Relaxed structures from a DFT study of these cases:
- Si2H6 adsorbed on amorphous Si2N2O with 1.7 NH2, 3.4 OH and 3.4 NH per nm²
- the reaction O-H* + Si2H6 → O-SiH2(SiH3)* + H2 on amorphous Si2N2O with 1.7 NH2, 3.4 OH and 3.4 NH per nm²
- the reaction N-H* + Si2H6 → N-SiH2(SiH3)* + H2 on amorphous Si2N2O with 1.7 NH2, 3.4 OH and 3.4 NH per nm²
- the reaction O-H* + Si2H6 → O-SiH3* + SiH4 on amorphous Si2N2O with 1.7 NH2, 3.4 OH and 3.4 NH per nm²
- the reaction N-H* + Si2H6 → N-SiH3* + SiH4 on amorphous Si2N2O with 1.7 NH2, 3.4 OH and 3.4 NH per nm²

They can include metastable forms and reference structures, such as a clean host or a free molecule. Learned potentials proposed many of the starting structures, and made any amorphous part.

A slab (H30N38O18Si37), relaxed in r2SCAN+rVV10 with the first 43 atoms held:
123
Lattice="10.922 0 0 0.0679 10.7905 0 0 0 30" pbc="T T F"
H 0.708 9.594 6
H 10.115 7.177 6.79
N 0.896 10.101 6.853
H 7.608 5.787 6.981
H 4.85 7.588 7.139
H 3.106 3.447 7.18
H 0.412 4.178 7.15
H 6.426 8.573 7.28
H 3.903 5.499 7.486
H 7.761 3.693 7.649
O 9.733 1.228 7.785
H 4.053 0.94 7.923
N 7.094 8.241 7.956
Si 10.594 10.637 7.956
N 2.712 3.195 8.079
Si 4.576 6.609 8.206
Si 7.427 6.565 8.23
Si 10.137 7.73 8.165
N 9.49 9.339 8.226
N 7.232 0.273 8.261
Si 1.631 9.395 8.302
H 3.095 9.39 8.338
N 7.762 3.068 8.436
Si 1.142 3.917 8.402
H 6.286 0.528 8.525
Si 8.35 1.5 8.583
N 0.922 7.84 8.628
Si 3.59 1.934 8.909
Si 7.85 9.495 8.861
N 6.018 6.035 9.082
N 8.939 6.819 9.06
N 0.775 10.541 9.269
N 3.588 7.161 9.469
O 0.424 2.97 9.571
N 1.164 5.246 9.554
Si 1.85 6.815 9.665
O 4.874 2.335 9.835
O 2.588 1.441 10.069
Si 8.107 3.356 10.133
N 8.503 1.684 10.304
N 9.365 4.446 10.44
Si 9.002 6.091 10.548
Si 0.161 4.258 10.594
Si 1.457 0.44 10.608
N 7.653 9.66 10.611
Si 6.164 5.468 10.73
N 6.687 3.829 10.953
Si 3.831 7.175 11.186
Si 7.767 0.539 11.259
Si 5.566 2.568 11.289
O 10.336 6.61 11.29
N 2.1 7.255 11.346
O 2.449 10.034 11.268
N 7.524 6.309 11.394
O 4.797 5.893 11.499
N 0.434 1.041 11.888
N 6.268 1.113 11.976
O 4.385 8.376 12.134
Si 1.802 8.78 12.065
N 0.132 9.11 12.075
O 4.592 3.365 12.292
N 0.424 4.021 12.32
Si 7.96 9.208 12.316
N 8.797 10.727 12.538
Si 10.425 7.639 12.554
Si 10.466 10.615 12.685
Si 0.835 2.422 12.867
Si 8.013 6.409 13.037
N 8.826 7.916 12.975
N 2.453 2.233 13.333
Si 5.916 0.174 13.449
N 6.627 9.33 13.405
Si 3.688 3.372 13.604
Si 10.749 5.072 13.715
N 0.366 6.741 13.703
N 2.304 8.679 13.716
Si 3.976 8.976 13.65
N 8.989 5.151 13.756
N 4.304 10.679 13.753
O 3.202 4.822 14.114
O 10.898 2.151 14.257
N 6.884 6.452 14.304
O 10.716 10.475 14.315
Si 3.245 1.128 14.417
O 6.594 0.966 14.727
Si 6.438 8.09 14.688
O 6.809 3.689 14.803
Si 1.374 7.671 14.779
N 4.384 2.412 14.873
N 4.766 8.191 14.932
Si 7.702 5.043 14.983
N 0.63 4.564 15.143
Si 0.333 0.887 15.229
Si 6.036 2.367 15.367
H 4.238 7.426 15.35
N 2.014 0.677 15.517
Si 2.261 5.011 15.468
H 10.786 9.091 15.521
H 0.336 3.7 15.569
N 2.358 6.681 15.781
O 0.506 8.479 15.903
O 7.357 8.488 15.991
H 7.402 9.432 16.169
H 2.281 10.739 16.196
H 3.372 3.394 16.473
N 8.11 5.191 16.615
H 9.547 1.047 16.651
O 10.507 1.004 16.661
O 2.828 4.156 16.726
H 2.203 6.916 16.756
H 8.604 6.019 16.917
N 6.367 2.317 17.041
H 8.405 4.377 17.133
H 5.209 10.306 17.075
H 5.368 6.468 17.214
H 3.054 9.293 17.445
H 5.997 1.554 17.589
H 6.276 3.184 17.553
Si 4.428 9.438 17.998
Si 5.396 7.349 18.404
H 6.787 7.508 18.894
H 4.305 10.175 19.288
H 4.592 6.703 19.477

A slab (H30N38O18Si37), relaxed in r2SCAN+rVV10 with the first 43 atoms held:
123
Lattice="10.922 0 0 0.0679 10.7905 0 0 0 30" pbc="T T F"
H 0.708 9.594 6
H 10.115 7.177 6.79
N 0.896 10.101 6.853
H 7.608 5.787 6.981
H 4.85 7.588 7.139
H 3.106 3.447 7.18
H 0.412 4.178 7.15
H 6.426 8.573 7.28
H 3.903 5.499 7.486
H 7.761 3.693 7.649
O 9.733 1.228 7.785
H 4.053 0.94 7.923
N 7.094 8.241 7.956
Si 10.594 10.637 7.956
N 2.712 3.195 8.079
Si 4.576 6.609 8.206
Si 7.427 6.565 8.23
Si 10.137 7.73 8.165
N 9.49 9.339 8.226
N 7.232 0.273 8.261
Si 1.631 9.395 8.302
H 3.095 9.39 8.338
N 7.762 3.068 8.436
Si 1.142 3.917 8.402
H 6.286 0.528 8.525
Si 8.35 1.5 8.583
N 0.922 7.84 8.628
Si 3.59 1.934 8.909
Si 7.85 9.495 8.861
N 6.018 6.035 9.082
N 8.939 6.819 9.06
N 0.775 10.541 9.269
N 3.588 7.161 9.469
O 0.424 2.97 9.571
N 1.164 5.246 9.554
Si 1.85 6.815 9.665
O 4.874 2.335 9.835
O 2.588 1.441 10.069
Si 8.107 3.356 10.133
N 8.503 1.684 10.304
N 9.365 4.446 10.44
Si 9.002 6.091 10.548
Si 0.161 4.258 10.594
Si 1.457 0.441 10.608
N 7.65 9.658 10.615
Si 6.161 5.466 10.728
N 6.686 3.828 10.955
Si 3.834 7.181 11.187
Si 7.764 0.538 11.256
Si 5.566 2.565 11.291
O 10.336 6.608 11.29
N 2.103 7.258 11.346
O 2.449 10.037 11.271
N 7.522 6.31 11.384
O 4.797 5.895 11.499
N 0.431 1.042 11.884
N 6.266 1.109 11.973
O 4.39 8.382 12.137
Si 1.803 8.782 12.066
N 0.132 9.109 12.071
O 4.596 3.364 12.3
N 0.424 4.019 12.321
Si 7.956 9.215 12.331
N 8.797 10.732 12.537
Si 10.422 7.641 12.55
Si 10.464 10.615 12.68
Si 0.834 2.416 12.867
Si 7.999 6.413 13.024
N 8.823 7.915 12.974
N 2.452 2.229 13.33
N 6.639 9.343 13.441
Si 5.93 0.192 13.47
Si 3.679 3.376 13.604
Si 10.749 5.073 13.703
N 8.985 5.153 13.746
N 0.365 6.742 13.698
N 2.307 8.684 13.717
Si 3.983 8.985 13.655
N 4.315 10.69 13.771
O 3.173 4.823 14.106
O 10.901 2.15 14.262
N 6.868 6.447 14.28
O 10.725 10.472 14.306
Si 3.244 1.134 14.427
O 6.609 1.041 14.702
Si 6.44 8.087 14.711
Si 1.371 7.676 14.774
N 4.362 2.432 14.89
O 6.737 3.772 14.938
N 4.764 8.195 14.937
Si 7.726 5.063 14.983
Si 0.328 0.88 15.233
N 0.6 4.576 15.155
H 4.237 7.426 15.345
Si 6.008 2.384 15.406
N 2.011 0.684 15.525
H 0.33 3.681 15.533
Si 2.242 5.013 15.466
H 10.782 9.102 15.508
N 2.345 6.681 15.782
O 0.483 8.47 15.893
O 7.3 8.474 16.052
H 2.282 10.763 16.221
H 3.339 3.38 16.447
H 7.84 7.753 16.399
N 8.362 5.312 16.538
H 9.358 5.482 16.603
H 9.539 0.898 16.659
O 10.499 0.971 16.661
O 2.812 4.15 16.717
H 2.193 6.922 16.756
N 6.293 2.229 17.08
H 5.378 6.366 17.138
H 5.179 10.213 17.12
H 8.047 4.745 17.311
H 3.006 9.209 17.442
H 6.149 1.32 17.496
H 5.955 2.947 17.704
Si 4.381 9.326 17.999
Si 5.322 7.215 18.356
H 6.691 7.347 18.915
H 4.252 9.99 19.327
H 4.48 6.506 19.357

A slab (H30N38O18Si37), relaxed in r2SCAN+rVV10 with the first 43 atoms held:
123
Lattice="10.922 0 0 0.0679 10.7905 0 0 0 30" pbc="T T F"
H 0.708 9.594 6
H 10.115 7.177 6.79
N 0.896 10.101 6.853
H 7.608 5.787 6.981
H 4.85 7.588 7.139
H 3.106 3.447 7.18
H 0.412 4.178 7.15
H 6.426 8.573 7.28
H 3.903 5.499 7.486
H 7.761 3.693 7.649
O 9.733 1.228 7.785
H 4.053 0.94 7.923
N 7.094 8.241 7.956
Si 10.594 10.637 7.956
N 2.712 3.195 8.079
Si 4.576 6.609 8.206
Si 7.427 6.565 8.23
Si 10.137 7.73 8.165
N 9.49 9.339 8.226
N 7.232 0.273 8.261
Si 1.631 9.395 8.302
H 3.095 9.39 8.338
N 7.762 3.068 8.436
Si 1.142 3.917 8.402
H 6.286 0.528 8.525
Si 8.35 1.5 8.583
N 0.922 7.84 8.628
Si 3.59 1.934 8.909
Si 7.85 9.495 8.861
N 6.018 6.035 9.082
N 8.939 6.819 9.06
N 0.775 10.541 9.269
N 3.588 7.161 9.469
O 0.424 2.97 9.571
N 1.164 5.246 9.554
Si 1.85 6.815 9.665
O 4.874 2.335 9.835
O 2.588 1.441 10.069
Si 8.107 3.356 10.133
N 8.503 1.684 10.304
N 9.365 4.446 10.44
Si 9.002 6.091 10.548
Si 0.161 4.258 10.594
Si 1.458 0.44 10.608
N 7.651 9.656 10.613
Si 6.162 5.466 10.729
N 6.686 3.828 10.954
Si 3.834 7.177 11.188
Si 7.764 0.535 11.253
Si 5.567 2.565 11.29
O 10.337 6.608 11.289
N 2.102 7.257 11.347
O 2.45 10.035 11.27
N 7.522 6.31 11.387
O 4.796 5.891 11.498
N 0.432 1.04 11.887
N 6.265 1.106 11.964
O 4.389 8.375 12.143
Si 1.806 8.781 12.068
N 0.135 9.109 12.076
O 4.601 3.361 12.304
N 0.423 4.018 12.321
Si 7.956 9.211 12.327
N 8.797 10.729 12.534
Si 10.424 7.64 12.551
Si 10.463 10.615 12.681
Si 0.835 2.417 12.867
Si 8.001 6.414 13.029
N 8.825 7.915 12.975
N 2.453 2.231 13.33
N 6.634 9.338 13.43
Si 5.927 0.187 13.457
Si 3.682 3.375 13.606
Si 10.748 5.071 13.705
N 8.984 5.152 13.75
N 0.365 6.739 13.699
N 2.309 8.681 13.72
Si 3.985 8.983 13.659
N 4.312 10.691 13.759
O 3.177 4.822 14.107
O 10.904 2.15 14.263
N 6.877 6.453 14.293
O 10.715 10.474 14.31
Si 3.245 1.132 14.421
O 6.613 1.035 14.686
Si 6.441 8.096 14.715
Si 1.372 7.672 14.775
N 4.363 2.427 14.892
O 6.733 3.763 14.926
Si 7.721 5.055 14.985
N 4.771 8.217 14.953
Si 0.328 0.88 15.232
N 0.603 4.575 15.155
Si 6.012 2.372 15.398
H 4.241 7.468 15.395
N 2.012 0.677 15.52
H 0.33 3.684 15.54
Si 2.244 5.012 15.466
H 10.795 9.112 15.496
N 2.345 6.679 15.784
O 0.485 8.474 15.89
O 7.315 8.508 16.039
H 2.281 10.756 16.215
H 3.345 3.374 16.432
H 7.91 7.823 16.363
N 8.341 5.257 16.555
H 9.322 5.488 16.64
H 9.546 0.897 16.664
O 10.505 0.974 16.663
O 2.812 4.137 16.712
H 5.343 6.015 16.775
H 2.206 6.919 16.76
N 6.309 2.188 17.065
H 8.067 4.607 17.278
H 6.228 1.263 17.461
H 5.971 2.88 17.719
Si 5.249 6.181 18.246
H 3.82 6.316 18.627
H 5.865 9.296 18.563
H 7.878 7.95 18.794
H 5.769 4.931 18.87
Si 6.425 8.023 19.08
H 6.25 8.01 20.558

A slab (H30N38O18Si37), relaxed in r2SCAN+rVV10 with the first 43 atoms held:
123
Lattice="10.922 0 0 0.0679 10.7905 0 0 0 30" pbc="T T F"
H 0.708 9.594 6
H 10.115 7.177 6.79
N 0.896 10.101 6.853
H 7.608 5.787 6.981
H 4.85 7.588 7.139
H 3.106 3.447 7.18
H 0.412 4.178 7.15
H 6.426 8.573 7.28
H 3.903 5.499 7.486
H 7.761 3.693 7.649
O 9.733 1.228 7.785
H 4.053 0.94 7.923
N 7.094 8.241 7.956
Si 10.594 10.637 7.956
N 2.712 3.195 8.079
Si 4.576 6.609 8.206
Si 7.427 6.565 8.23
Si 10.137 7.73 8.165
N 9.49 9.339 8.226
N 7.232 0.273 8.261
Si 1.631 9.395 8.302
H 3.095 9.39 8.338
N 7.762 3.068 8.436
Si 1.142 3.917 8.402
H 6.286 0.528 8.525
Si 8.35 1.5 8.583
N 0.922 7.84 8.628
Si 3.59 1.934 8.909
Si 7.85 9.495 8.861
N 6.018 6.035 9.082
N 8.939 6.819 9.06
N 0.775 10.541 9.269
N 3.588 7.161 9.469
O 0.424 2.97 9.571
N 1.164 5.246 9.554
Si 1.85 6.815 9.665
O 4.874 2.335 9.835
O 2.588 1.441 10.069
Si 8.107 3.356 10.133
N 8.503 1.684 10.304
N 9.365 4.446 10.44
Si 9.002 6.091 10.548
Si 0.161 4.258 10.594
Si 1.458 0.44 10.607
N 7.654 9.657 10.612
Si 6.164 5.468 10.731
N 6.686 3.829 10.955
Si 3.833 7.178 11.187
Si 7.764 0.537 11.256
Si 5.566 2.566 11.291
O 10.337 6.613 11.283
N 2.102 7.259 11.346
O 2.452 10.037 11.27
N 7.524 6.313 11.395
O 4.798 5.894 11.501
N 0.43 1.04 11.884
N 6.265 1.107 11.97
O 4.387 8.378 12.138
Si 1.809 8.783 12.068
N 0.138 9.111 12.081
O 4.593 3.361 12.298
N 0.429 4.019 12.316
Si 7.959 9.209 12.323
Si 10.431 7.638 12.549
N 8.797 10.728 12.536
Si 10.464 10.617 12.682
Si 0.835 2.417 12.862
Si 8.014 6.416 13.037
N 8.834 7.92 12.98
N 2.451 2.224 13.327
N 6.634 9.331 13.422
Si 5.928 0.181 13.461
Si 3.678 3.37 13.603
N 8.994 5.15 13.74
Si 10.754 5.066 13.703
N 0.375 6.732 13.69
N 2.309 8.68 13.72
Si 3.985 8.978 13.658
N 4.313 10.682 13.768
O 3.18 4.818 14.11
O 10.894 2.158 14.251
N 6.913 6.463 14.323
O 10.714 10.485 14.315
Si 3.242 1.126 14.423
O 6.608 1.022 14.699
Si 6.441 8.097 14.718
O 6.719 3.753 14.825
Si 1.374 7.666 14.771
N 4.36 2.42 14.886
N 4.768 8.19 14.941
Si 7.73 5.023 14.974
N 0.613 4.569 15.149
Si 0.325 0.901 15.232
Si 6.013 2.384 15.369
H 4.243 7.422 15.356
H 10.85 9.162 15.434
N 2.005 0.686 15.523
Si 2.248 5.008 15.47
H 0.311 3.706 15.572
N 2.345 6.678 15.784
O 0.462 8.474 15.862
O 7.225 8.561 16.082
H 8.113 8.218 16.212
H 2.274 10.773 16.227
H 3.334 3.373 16.46
N 8.307 5.056 16.558
H 9.535 0.984 16.653
O 10.497 1.005 16.66
O 2.819 4.152 16.725
H 9.201 5.47 16.775
H 2.218 6.927 16.759
N 6.342 2.293 17.044
H 5.126 10.29 17.081
H 8.081 4.295 17.181
H 5.403 6.434 17.203
H 6.216 1.393 17.486
H 3.007 9.216 17.483
H 5.966 3.015 17.643
Si 4.39 9.394 18.008
Si 5.407 7.322 18.391
H 6.792 7.498 18.889
H 4.263 10.098 19.315
H 4.615 6.645 19.457

A slab (H30N38O18Si37), relaxed in r2SCAN+rVV10 with the first 43 atoms held:
123
Lattice="10.922 0 0 0.0679 10.7905 0 0 0 30" pbc="T T F"
H 0.708 9.594 6
H 10.115 7.177 6.79
N 0.896 10.101 6.853
H 7.608 5.787 6.981
H 4.85 7.588 7.139
H 3.106 3.447 7.18
H 0.412 4.178 7.15
H 6.426 8.573 7.28
H 3.903 5.499 7.486
H 7.761 3.693 7.649
O 9.733 1.228 7.785
H 4.053 0.94 7.923
N 7.094 8.241 7.956
Si 10.594 10.637 7.956
N 2.712 3.195 8.079
Si 4.576 6.609 8.206
Si 7.427 6.565 8.23
Si 10.137 7.73 8.165
N 9.49 9.339 8.226
N 7.232 0.273 8.261
Si 1.631 9.395 8.302
H 3.095 9.39 8.338
N 7.762 3.068 8.436
Si 1.142 3.917 8.402
H 6.286 0.528 8.525
Si 8.35 1.5 8.583
N 0.922 7.84 8.628
Si 3.59 1.934 8.909
Si 7.85 9.495 8.861
N 6.018 6.035 9.082
N 8.939 6.819 9.06
N 0.775 10.541 9.269
N 3.588 7.161 9.469
O 0.424 2.97 9.571
N 1.164 5.246 9.554
Si 1.85 6.815 9.665
O 4.874 2.335 9.835
O 2.588 1.441 10.069
Si 8.107 3.356 10.133
N 8.503 1.684 10.304
N 9.365 4.446 10.44
Si 9.002 6.091 10.548
Si 0.161 4.258 10.594
Si 1.457 0.441 10.608
N 7.651 9.656 10.613
Si 6.16 5.465 10.727
N 6.686 3.828 10.954
Si 3.834 7.179 11.188
Si 7.764 0.536 11.254
Si 5.567 2.565 11.29
O 10.335 6.607 11.292
N 2.102 7.257 11.347
O 2.448 10.035 11.27
N 7.522 6.309 11.383
O 4.795 5.892 11.498
N 0.432 1.041 11.887
N 6.265 1.107 11.966
O 4.389 8.377 12.142
Si 1.803 8.781 12.067
N 0.132 9.108 12.074
O 4.6 3.362 12.302
N 0.421 4.019 12.323
Si 7.955 9.212 12.328
N 8.796 10.73 12.535
Si 10.42 7.641 12.553
Si 10.464 10.615 12.681
Si 0.834 2.417 12.869
Si 7.995 6.41 13.025
N 8.82 7.912 12.975
N 2.452 2.233 13.332
N 6.634 9.342 13.433
Si 5.928 0.191 13.46
Si 3.682 3.377 13.606
Si 10.745 5.073 13.706
N 0.362 6.742 13.702
N 2.307 8.683 13.719
Si 3.983 8.986 13.658
N 8.98 5.153 13.755
N 4.313 10.693 13.761
O 3.174 4.824 14.105
O 10.905 2.149 14.266
N 6.857 6.444 14.274
O 10.718 10.473 14.309
Si 3.245 1.135 14.423
O 6.613 1.042 14.688
Si 6.438 8.09 14.707
Si 1.371 7.676 14.775
N 4.365 2.432 14.891
O 6.744 3.769 14.975
Si 7.719 5.072 14.992
N 4.768 8.217 14.95
Si 0.33 0.878 15.234
N 0.6 4.577 15.157
Si 6.01 2.372 15.412
H 4.238 7.465 15.385
N 2.014 0.679 15.522
H 0.334 3.68 15.534
Si 2.243 5.014 15.466
H 10.786 9.104 15.51
N 2.345 6.682 15.784
O 0.489 8.475 15.896
O 7.329 8.471 16.03
H 2.285 10.76 16.218
H 3.345 3.377 16.433
H 7.873 7.743 16.361
N 8.357 5.36 16.545
H 9.358 5.501 16.602
H 9.547 0.889 16.668
O 10.506 0.967 16.665
O 2.811 4.14 16.711
H 2.2 6.918 16.759
H 5.394 6.089 16.879
N 6.286 2.163 17.079
H 8.035 4.811 17.329
H 6.168 1.238 17.468
H 5.977 2.861 17.739
H 5.405 9.662 17.938
Si 5.205 6.485 18.298
H 3.756 6.411 18.618
Si 5.99 8.626 18.827
H 7.468 8.716 18.827
H 5.904 5.47 19.136
H 5.519 8.903 20.214

A slab (H30N38O18Si37), relaxed in r2SCAN+rVV10 with the first 43 atoms held:
123
Lattice="10.922 0 0 0.0679 10.7905 0 0 0 30" pbc="T T F"
H 0.708 9.594 6
H 10.115 7.177 6.79
N 0.896 10.101 6.853
H 7.608 5.787 6.981
H 4.85 7.588 7.139
H 3.106 3.447 7.18
H 0.412 4.178 7.15
H 6.426 8.573 7.28
H 3.903 5.499 7.486
H 7.761 3.693 7.649
O 9.733 1.228 7.785
H 4.053 0.94 7.923
N 7.094 8.241 7.956
Si 10.594 10.637 7.956
N 2.712 3.195 8.079
Si 4.576 6.609 8.206
Si 7.427 6.565 8.23
Si 10.137 7.73 8.165
N 9.49 9.339 8.226
N 7.232 0.273 8.261
Si 1.631 9.395 8.302
H 3.095 9.39 8.338
N 7.762 3.068 8.436
Si 1.142 3.917 8.402
H 6.286 0.528 8.525
Si 8.35 1.5 8.583
N 0.922 7.84 8.628
Si 3.59 1.934 8.909
Si 7.85 9.495 8.861
N 6.018 6.035 9.082
N 8.939 6.819 9.06
N 0.775 10.541 9.269
N 3.588 7.161 9.469
O 0.424 2.97 9.571
N 1.164 5.246 9.554
Si 1.85 6.815 9.665
O 4.874 2.335 9.835
O 2.588 1.441 10.069
Si 8.107 3.356 10.133
N 8.503 1.684 10.304
N 9.365 4.446 10.44
Si 9.002 6.091 10.548
Si 0.161 4.258 10.594
Si 1.458 0.44 10.609
N 7.653 9.659 10.61
Si 6.163 5.467 10.73
N 6.687 3.829 10.953
Si 3.831 7.173 11.187
Si 7.768 0.537 11.256
Si 5.567 2.568 11.289
O 10.336 6.609 11.29
N 2.1 7.255 11.347
O 2.449 10.032 11.268
N 7.523 6.308 11.393
O 4.796 5.889 11.498
N 0.435 1.04 11.89
N 6.268 1.112 11.972
O 4.386 8.37 12.14
Si 1.804 8.78 12.067
N 0.134 9.109 12.077
O 4.595 3.362 12.295
N 0.422 4.021 12.32
Si 7.96 9.206 12.315
N 8.797 10.726 12.537
Si 10.425 7.639 12.554
Si 10.465 10.614 12.685
Si 0.834 2.422 12.868
Si 8.01 6.409 13.036
N 8.825 7.915 12.973
N 2.452 2.235 13.334
Si 5.916 0.173 13.443
N 6.625 9.329 13.401
Si 3.688 3.373 13.605
Si 10.747 5.071 13.716
N 0.364 6.741 13.705
N 2.306 8.678 13.718
Si 3.979 8.976 13.654
N 4.304 10.683 13.745
N 8.986 5.15 13.759
O 3.2 4.822 14.114
O 10.9 2.15 14.26
N 6.881 6.452 14.302
O 10.711 10.475 14.317
Si 3.245 1.127 14.412
O 6.596 0.969 14.718
Si 6.44 8.092 14.69
O 6.795 3.699 14.836
Si 1.373 7.671 14.78
N 4.381 2.412 14.877
N 4.772 8.214 14.948
Si 7.703 5.046 14.988
N 0.628 4.564 15.143
Si 0.333 0.884 15.229
Si 6.033 2.359 15.371
H 4.242 7.466 15.392
N 2.016 0.667 15.513
Si 2.258 5.012 15.468
H 10.782 9.088 15.525
H 0.331 3.705 15.575
N 2.356 6.681 15.781
O 0.509 8.482 15.905
O 7.386 8.476 15.976
H 7.403 9.412 16.196
H 2.278 10.719 16.181
H 3.366 3.386 16.459
N 8.143 5.188 16.615
O 10.515 1.001 16.665
H 9.555 1.052 16.661
O 2.822 4.146 16.722
H 5.257 6.019 16.73
H 2.222 6.917 16.759
H 8.746 5.949 16.896
N 6.362 2.259 17.044
H 8.324 4.353 17.152
H 6.076 1.43 17.546
H 6.18 3.076 17.612
Si 5.268 6.155 18.203
H 6.237 9.175 18.544
H 3.886 6.463 18.663
H 8.105 7.639 18.709
H 5.654 4.847 18.799
Si 6.67 7.836 19.024
H 6.522 7.837 20.506

A slab (H24N38O18Si35), relaxed in r2SCAN+rVV10 with the first 43 atoms held:
115
Lattice="10.922 0 0 0.0679 10.7905 0 0 0 30" pbc="T T F"
H 0.708 9.594 6
H 10.115 7.177 6.79
N 0.896 10.101 6.853
H 7.608 5.787 6.981
H 4.85 7.588 7.139
H 3.106 3.447 7.18
H 0.412 4.178 7.15
H 6.426 8.573 7.28
H 3.903 5.499 7.486
H 7.761 3.693 7.649
O 9.733 1.228 7.785
H 4.053 0.94 7.923
N 7.094 8.241 7.956
Si 10.594 10.637 7.956
N 2.712 3.195 8.079
Si 4.576 6.609 8.206
Si 7.427 6.565 8.23
Si 10.137 7.73 8.165
N 9.49 9.339 8.226
N 7.232 0.273 8.261
Si 1.631 9.395 8.302
H 3.095 9.39 8.338
N 7.762 3.068 8.436
Si 1.142 3.917 8.402
H 6.286 0.528 8.525
Si 8.35 1.5 8.583
N 0.922 7.84 8.628
Si 3.59 1.934 8.909
Si 7.85 9.495 8.861
N 6.018 6.035 9.082
N 8.939 6.819 9.06
N 0.775 10.541 9.269
N 3.588 7.161 9.469
O 0.424 2.97 9.571
N 1.164 5.246 9.554
Si 1.85 6.815 9.665
O 4.874 2.335 9.835
O 2.588 1.441 10.069
Si 8.107 3.356 10.133
N 8.503 1.684 10.304
N 9.365 4.446 10.44
Si 9.002 6.091 10.548
Si 0.161 4.258 10.594
Si 1.458 0.439 10.61
N 7.65 9.66 10.608
Si 6.164 5.467 10.729
N 6.688 3.83 10.952
Si 3.832 7.17 11.187
Si 7.767 0.539 11.255
Si 5.568 2.57 11.286
O 10.336 6.607 11.293
N 2.101 7.252 11.348
O 2.45 10.032 11.27
N 7.523 6.31 11.391
O 4.795 5.886 11.496
N 0.432 1.037 11.893
N 6.27 1.116 11.971
O 4.391 8.364 12.141
Si 1.807 8.777 12.068
N 0.137 9.107 12.076
O 4.589 3.369 12.282
N 0.411 4.017 12.326
Si 7.958 9.208 12.312
N 8.797 10.726 12.533
Si 10.423 7.64 12.555
Si 10.463 10.609 12.683
Si 0.829 2.418 12.873
Si 8.003 6.416 13.037
N 8.824 7.917 12.971
N 2.451 2.236 13.322
Si 5.919 0.179 13.442
N 6.627 9.336 13.4
Si 3.684 3.376 13.592
Si 10.732 5.075 13.718
N 0.358 6.744 13.712
N 2.314 8.671 13.719
Si 3.989 8.972 13.655
N 4.307 10.68 13.729
N 8.974 5.158 13.765
O 3.186 4.821 14.104
O 10.917 2.133 14.279
N 6.866 6.465 14.294
O 10.704 10.457 14.315
Si 3.253 1.126 14.39
O 6.588 0.972 14.721
Si 6.451 8.111 14.697
O 6.78 3.7 14.795
Si 1.381 7.665 14.78
N 4.377 2.415 14.859
Si 7.671 5.054 14.983
N 4.781 8.224 14.959
N 0.61 4.563 15.145
Si 0.344 0.851 15.224
Si 6.029 2.368 15.361
H 4.261 7.47 15.403
N 2.035 0.631 15.49
H 0.323 3.682 15.538
Si 2.246 4.999 15.458
H 10.781 9.068 15.553
N 2.357 6.665 15.783
O 0.54 8.488 15.918
O 7.411 8.498 15.968
H 2.296 10.596 16.049
H 7.565 9.438 16.095
H 3.392 3.385 16.418
O 10.465 0.913 16.634
N 8.039 5.214 16.622
O 2.803 4.106 16.699
H 2.2 6.897 16.758
H 8.519 6.045 16.935
N 6.318 2.311 17.036
H 8.315 4.397 17.147
H 0.062 1.088 17.42
H 6.124 1.47 17.556
H 6.132 3.131 17.595
